Relaxed structures from a DFT study of RhO(chd) adsorbed on Rh(211)

They can include metastable forms and reference structures, such as a clean host or a free molecule. Learned potentials proposed many of the starting structures, and made any amorphous part.

A slab (C6H8ORh73), relaxed in rev-vdW-DF2 with the first 36 atoms held:
88
Lattice="10.4379 0 0 -2.0876 10.227 0 0 0 25" pbc="T T F"
Rh 9.394 0.852 6
Rh 7.307 2.557 6
Rh 5.219 4.261 6
Rh 3.131 5.966 6
Rh 1.044 7.67 6
Rh -1.044 9.375 6
Rh 3.479 0 6.778
Rh 1.392 1.704 6.778
Rh -0.696 3.409 6.778
Rh 7.654 5.114 6.778
Rh 5.567 6.818 6.778
Rh 3.479 8.523 6.778
Rh 5.915 0.852 7.556
Rh 3.827 2.557 7.556
Rh 1.74 4.261 7.556
Rh -0.348 5.966 7.556
Rh 8.002 7.67 7.556
Rh 5.915 9.375 7.556
Rh 0 0 8.334
Rh 8.35 1.704 8.334
Rh 6.263 3.409 8.334
Rh 4.175 5.114 8.334
Rh 2.088 6.818 8.334
Rh 0 8.523 8.334
Rh 2.436 0.852 9.112
Rh 0.348 2.557 9.112
Rh 8.698 4.261 9.112
Rh 6.611 5.966 9.112
Rh 4.523 7.67 9.112
Rh 2.436 9.375 9.112
Rh 6.959 0 9.89
Rh 4.871 1.704 9.89
Rh 2.783 3.409 9.89
Rh 0.696 5.114 9.89
Rh -1.392 6.818 9.89
Rh 6.959 8.523 9.89
Rh 9.392 0.83 10.634
Rh 7.295 2.542 10.636
Rh 5.202 4.252 10.652
Rh 3.114 5.956 10.655
Rh 1.036 7.662 10.651
Rh -1.05 9.357 10.654
Rh 1.376 1.684 11.406
Rh 9.725 3.391 11.406
Rh 7.638 5.09 11.407
Rh 5.547 6.801 11.405
Rh 3.462 8.511 11.407
Rh 1.378 10.207 11.407
Rh 5.914 0.857 12.208
Rh 3.822 2.561 12.189
Rh 1.75 4.254 12.203
Rh -0.349 5.952 12.189
Rh 7.997 7.668 12.177
Rh 5.913 9.384 12.196
Rh 8.374 1.696 12.963
Rh 6.245 3.418 12.996
Rh 4.167 5.118 13.012
Rh 2.092 6.827 13.046
Rh 0 8.516 13.038
Rh 8.349 10.224 13.028
Rh 2.425 0.828 13.685
Rh 0.333 2.545 13.703
Rh 6.596 5.964 13.712
Rh 4.52 7.68 13.704
Rh 2.437 9.376 13.72
Rh 8.678 4.228 13.773
Rh 0.641 5.078 14.415
Rh 9.008 6.778 14.415
Rh 6.957 8.466 14.42
Rh 4.806 1.717 14.493
Rh 2.725 3.411 14.496
Rh 4.892 10.191 14.503
Rh 7.203 2.643 15.276
H 5.391 4.967 15.448
O 7.51 0.933 16.028
C 3.312 2.592 16.516
C 5.33 4.707 16.534
C 4.717 2.236 16.592
C 2.886 3.955 16.564
H 3.594 6 16.566
H 2.588 1.795 16.703
C 5.751 3.262 16.725
H 1.864 4.127 16.924
H 4.949 1.257 17.028
C 3.886 5.014 16.966
H 6.034 5.38 17.042
H 6.44 3.086 17.569
H 3.838 5.097 18.07

A slab (C6H8ORh73), relaxed in rev-vdW-DF2 with the first 36 atoms held:
88
Lattice="10.4379 0 0 -2.0876 10.227 0 0 0 25" pbc="T T F"
Rh 9.394 0.852 6
Rh 7.307 2.557 6
Rh 5.219 4.261 6
Rh 3.131 5.966 6
Rh 1.044 7.67 6
Rh -1.044 9.375 6
Rh 3.479 0 6.778
Rh 1.392 1.704 6.778
Rh -0.696 3.409 6.778
Rh 7.654 5.114 6.778
Rh 5.567 6.818 6.778
Rh 3.479 8.523 6.778
Rh 5.915 0.852 7.556
Rh 3.827 2.557 7.556
Rh 1.74 4.261 7.556
Rh -0.348 5.966 7.556
Rh 8.002 7.67 7.556
Rh 5.915 9.375 7.556
Rh 0 0 8.334
Rh 8.35 1.704 8.334
Rh 6.263 3.409 8.334
Rh 4.175 5.114 8.334
Rh 2.088 6.818 8.334
Rh 0 8.523 8.334
Rh 2.436 0.852 9.112
Rh 0.348 2.557 9.112
Rh 8.698 4.261 9.112
Rh 6.611 5.966 9.112
Rh 4.523 7.67 9.112
Rh 2.436 9.375 9.112
Rh 6.959 0 9.89
Rh 4.871 1.704 9.89
Rh 2.783 3.409 9.89
Rh 0.696 5.114 9.89
Rh -1.392 6.818 9.89
Rh 6.959 8.523 9.89
Rh 3.133 5.941 10.617
Rh 1.035 7.649 10.641
Rh 9.379 0.842 10.653
Rh 7.298 2.551 10.656
Rh 5.213 4.251 10.651
Rh -1.049 9.362 10.659
Rh 1.371 1.684 11.402
Rh 9.716 3.395 11.401
Rh 7.627 5.1 11.408
Rh 5.534 6.807 11.439
Rh 3.466 8.499 11.395
Rh 1.386 10.199 11.418
Rh 5.909 0.843 12.184
Rh 3.833 2.558 12.172
Rh 1.728 4.254 12.173
Rh -0.381 5.977 12.207
Rh 8.002 7.669 12.195
Rh 5.915 9.347 12.211
Rh 2.082 6.774 12.937
Rh 10.434 -0.001 13.009
Rh 8.349 1.706 13.049
Rh 6.271 3.42 13.049
Rh 4.167 5.105 13.018
Rh -0.002 8.549 13.001
Rh 2.437 0.86 13.701
Rh 0.336 2.553 13.7
Rh 8.693 4.256 13.707
Rh 6.577 5.966 13.698
Rh 4.442 7.634 13.827
Rh 2.432 9.395 13.793
Rh 6.98 0.024 14.422
Rh 4.845 1.724 14.419
Rh 2.748 3.374 14.415
Rh 0.7 5.069 14.422
Rh -1.37 6.854 14.52
Rh 6.921 8.501 14.468
Rh 1.156 7.506 15.226
O 3.115 8.235 15.283
H -0.977 9.862 15.531
C 8.366 8.157 16.298
H 7.272 8.181 16.544
C -1.315 9.463 16.51
C 8.993 6.903 16.63
H 8.37 6.055 16.932
H -2.012 10.222 16.901
C -0.024 6.869 16.984
H 0.377 5.905 17.31
C 0.688 8.065 17.256
H 0.571 10.219 17.255
C -0.083 9.348 17.424
H 1.628 7.989 17.813
H -0.401 9.396 18.485

A slab (C6H8ORh73), relaxed in rev-vdW-DF2 with the first 36 atoms held:
88
Lattice="10.4379 0 0 -2.0876 10.227 0 0 0 25" pbc="T T F"
Rh 9.394 0.852 6
Rh 7.307 2.557 6
Rh 5.219 4.261 6
Rh 3.131 5.966 6
Rh 1.044 7.67 6
Rh -1.044 9.375 6
Rh 3.479 0 6.778
Rh 1.392 1.704 6.778
Rh -0.696 3.409 6.778
Rh 7.654 5.114 6.778
Rh 5.567 6.818 6.778
Rh 3.479 8.523 6.778
Rh 5.915 0.852 7.556
Rh 3.827 2.557 7.556
Rh 1.74 4.261 7.556
Rh -0.348 5.966 7.556
Rh 8.002 7.67 7.556
Rh 5.915 9.375 7.556
Rh 0 0 8.334
Rh 8.35 1.704 8.334
Rh 6.263 3.409 8.334
Rh 4.175 5.114 8.334
Rh 2.088 6.818 8.334
Rh 0 8.523 8.334
Rh 2.436 0.852 9.112
Rh 0.348 2.557 9.112
Rh 8.698 4.261 9.112
Rh 6.611 5.966 9.112
Rh 4.523 7.67 9.112
Rh 2.436 9.375 9.112
Rh 6.959 0 9.89
Rh 4.871 1.704 9.89
Rh 2.783 3.409 9.89
Rh 0.696 5.114 9.89
Rh -1.392 6.818 9.89
Rh 6.959 8.523 9.89
Rh 3.135 5.943 10.619
Rh 1.036 7.651 10.64
Rh 9.379 0.842 10.658
Rh 7.298 2.552 10.655
Rh 5.214 4.254 10.652
Rh -1.05 9.363 10.662
Rh 1.369 1.683 11.404
Rh 9.717 3.394 11.401
Rh 7.627 5.099 11.406
Rh 5.534 6.812 11.442
Rh 3.467 8.499 11.393
Rh 1.381 10.197 11.423
Rh 5.905 0.843 12.183
Rh 3.828 2.558 12.17
Rh 1.731 4.255 12.172
Rh -0.364 5.965 12.179
Rh 8.008 7.668 12.204
Rh 5.91 9.363 12.2
Rh 6.269 3.423 13.045
Rh 4.164 5.109 13.018
Rh 2.079 6.78 12.953
Rh -0.018 8.537 13.003
Rh 8.332 10.219 13.021
Rh 8.346 1.708 13.054
Rh 2.427 0.87 13.71
Rh 0.331 2.551 13.701
Rh 8.695 4.267 13.709
Rh 6.573 5.967 13.701
Rh 4.456 7.648 13.832
Rh 2.427 9.396 13.781
Rh 6.968 0.037 14.426
Rh 4.846 1.733 14.417
Rh 2.748 3.384 14.414
Rh 0.694 5.075 14.421
Rh -1.39 6.804 14.508
Rh 6.963 8.465 14.505
Rh 1.114 7.568 15.207
O 3.121 8.259 15.28
H -0.347 10.164 15.491
C 7.904 8.44 16.422
H 10.028 0.39 16.457
C 8.766 7.267 16.565
C -0.448 9.921 16.589
H 6.876 8.262 16.809
H 8.282 6.337 16.891
C 0.363 8.695 16.924
C -1.944 9.764 16.881
C -0.272 7.429 16.952
H 2.041 0.574 17.114
H 0.186 6.602 17.504
H 1.269 8.84 17.521
H 8.348 9.812 17.98

A slab (C6H8ORh73), relaxed in rev-vdW-DF2 with the first 36 atoms held:
88
Lattice="10.4379 0 0 -2.0876 10.227 0 0 0 25" pbc="T T F"
Rh 9.394 0.852 6
Rh 7.307 2.557 6
Rh 5.219 4.261 6
Rh 3.131 5.966 6
Rh 1.044 7.67 6
Rh -1.044 9.375 6
Rh 3.479 0 6.778
Rh 1.392 1.704 6.778
Rh -0.696 3.409 6.778
Rh 7.654 5.114 6.778
Rh 5.567 6.818 6.778
Rh 3.479 8.523 6.778
Rh 5.915 0.852 7.556
Rh 3.827 2.557 7.556
Rh 1.74 4.261 7.556
Rh -0.348 5.966 7.556
Rh 8.002 7.67 7.556
Rh 5.915 9.375 7.556
Rh 0 0 8.334
Rh 8.35 1.704 8.334
Rh 6.263 3.409 8.334
Rh 4.175 5.114 8.334
Rh 2.088 6.818 8.334
Rh 0 8.523 8.334
Rh 2.436 0.852 9.112
Rh 0.348 2.557 9.112
Rh 8.698 4.261 9.112
Rh 6.611 5.966 9.112
Rh 4.523 7.67 9.112
Rh 2.436 9.375 9.112
Rh 6.959 0 9.89
Rh 4.871 1.704 9.89
Rh 2.783 3.409 9.89
Rh 0.696 5.114 9.89
Rh -1.392 6.818 9.89
Rh 6.959 8.523 9.89
Rh 7.299 2.549 10.648
Rh 5.211 4.247 10.643
Rh 9.381 0.846 10.651
Rh 3.115 5.953 10.655
Rh 1.037 7.649 10.663
Rh -1.049 9.359 10.66
Rh 1.368 1.682 11.404
Rh 9.72 3.394 11.399
Rh 7.636 5.091 11.401
Rh 5.542 6.799 11.412
Rh 3.471 8.511 11.383
Rh 1.381 10.195 11.426
Rh 5.905 0.844 12.183
Rh 3.82 2.555 12.167
Rh 1.724 4.265 12.188
Rh -0.348 5.971 12.195
Rh 8.002 7.66 12.186
Rh 5.913 9.374 12.183
Rh 8.353 1.713 13.032
Rh 6.264 3.406 13.044
Rh 4.177 5.071 13.003
Rh -0.056 8.546 13.004
Rh 8.327 10.219 13.024
Rh 2.112 6.801 13.078
Rh 2.42 0.864 13.717
Rh 0.331 2.542 13.692
Rh 8.678 4.253 13.703
Rh 6.581 5.94 13.687
Rh 4.583 7.664 13.749
Rh 2.432 9.422 13.827
Rh 6.978 0.041 14.414
Rh 4.831 1.708 14.412
Rh 2.738 3.377 14.421
Rh 0.644 5.035 14.449
Rh 8.973 6.778 14.505
Rh 6.944 8.47 14.477
O 2.839 7.69 14.846
Rh 0.852 7.613 15.305
H -0.658 10.188 15.593
C 7.643 8.41 16.47
H 9.715 0.351 16.621
C 8.521 7.239 16.554
C -0.743 9.921 16.676
H 8.046 6.29 16.835
H 6.619 8.203 16.837
C -0.529 7.413 16.981
C 0.085 8.696 16.991
C 8.209 9.719 16.993
H 1.738 0.566 17.222
H -0.079 6.588 17.545
H 0.96 8.843 17.633
H 8.084 9.709 18.096

A slab (C6H8ORh73), relaxed in rev-vdW-DF2 with the first 36 atoms held:
88
Lattice="10.4379 0 0 -2.0876 10.227 0 0 0 25" pbc="T T F"
Rh 9.394 0.852 6
Rh 7.307 2.557 6
Rh 5.219 4.261 6
Rh 3.131 5.966 6
Rh 1.044 7.67 6
Rh -1.044 9.375 6
Rh 3.479 0 6.778
Rh 1.392 1.704 6.778
Rh -0.696 3.409 6.778
Rh 7.654 5.114 6.778
Rh 5.567 6.818 6.778
Rh 3.479 8.523 6.778
Rh 5.915 0.852 7.556
Rh 3.827 2.557 7.556
Rh 1.74 4.261 7.556
Rh -0.348 5.966 7.556
Rh 8.002 7.67 7.556
Rh 5.915 9.375 7.556
Rh 0 0 8.334
Rh 8.35 1.704 8.334
Rh 6.263 3.409 8.334
Rh 4.175 5.114 8.334
Rh 2.088 6.818 8.334
Rh 0 8.523 8.334
Rh 2.436 0.852 9.112
Rh 0.348 2.557 9.112
Rh 8.698 4.261 9.112
Rh 6.611 5.966 9.112
Rh 4.523 7.67 9.112
Rh 2.436 9.375 9.112
Rh 6.959 0 9.89
Rh 4.871 1.704 9.89
Rh 2.783 3.409 9.89
Rh 0.696 5.114 9.89
Rh -1.392 6.818 9.89
Rh 6.959 8.523 9.89
Rh 9.383 0.838 10.648
Rh 7.3 2.549 10.651
Rh 5.207 4.247 10.654
Rh 3.122 5.952 10.653
Rh 1.034 7.66 10.66
Rh -1.057 9.363 10.65
Rh 1.377 1.689 11.393
Rh 9.724 3.389 11.397
Rh 7.639 5.09 11.396
Rh 5.552 6.799 11.398
Rh 3.447 8.509 11.44
Rh 1.383 10.198 11.423
Rh 5.916 0.843 12.177
Rh 3.832 2.558 12.181
Rh 1.724 4.28 12.194
Rh -0.351 5.964 12.174
Rh 8.022 7.657 12.193
Rh 5.914 9.376 12.173
Rh 8.354 1.705 13.03
Rh 6.255 3.404 13.04
Rh 4.173 5.112 13.03
Rh 2.113 6.82 13.02
Rh -0.003 8.539 13.028
Rh -2.088 10.226 13.024
Rh 2.403 0.877 13.68
Rh 0.334 2.547 13.688
Rh 8.661 4.221 13.684
Rh 6.608 5.949 13.693
Rh 4.545 7.651 13.703
Rh 2.41 9.37 13.965
Rh 4.83 1.711 14.424
Rh 2.725 3.388 14.412
Rh 6.952 8.466 14.405
Rh 4.907 10.181 14.41
Rh 0.682 5.052 14.505
Rh 8.975 6.787 14.511
Rh 0.961 7.617 15.363
O -0.234 6.081 15.913
H 4.002 7.428 16.02
C 2.443 9.978 16.026
H 4.511 0.894 16.147
H 4.622 9.738 16.421
H 0.276 10.135 16.449
C 1.145 9.473 16.512
C 3.62 9.42 16.823
C 3.579 7.896 16.942
C 2.181 7.399 17.189
C 1.096 8.311 17.342
H 2.079 6.404 17.631
H 4.242 7.564 17.761
H 3.585 9.872 17.834
H 0.2 8.059 17.914
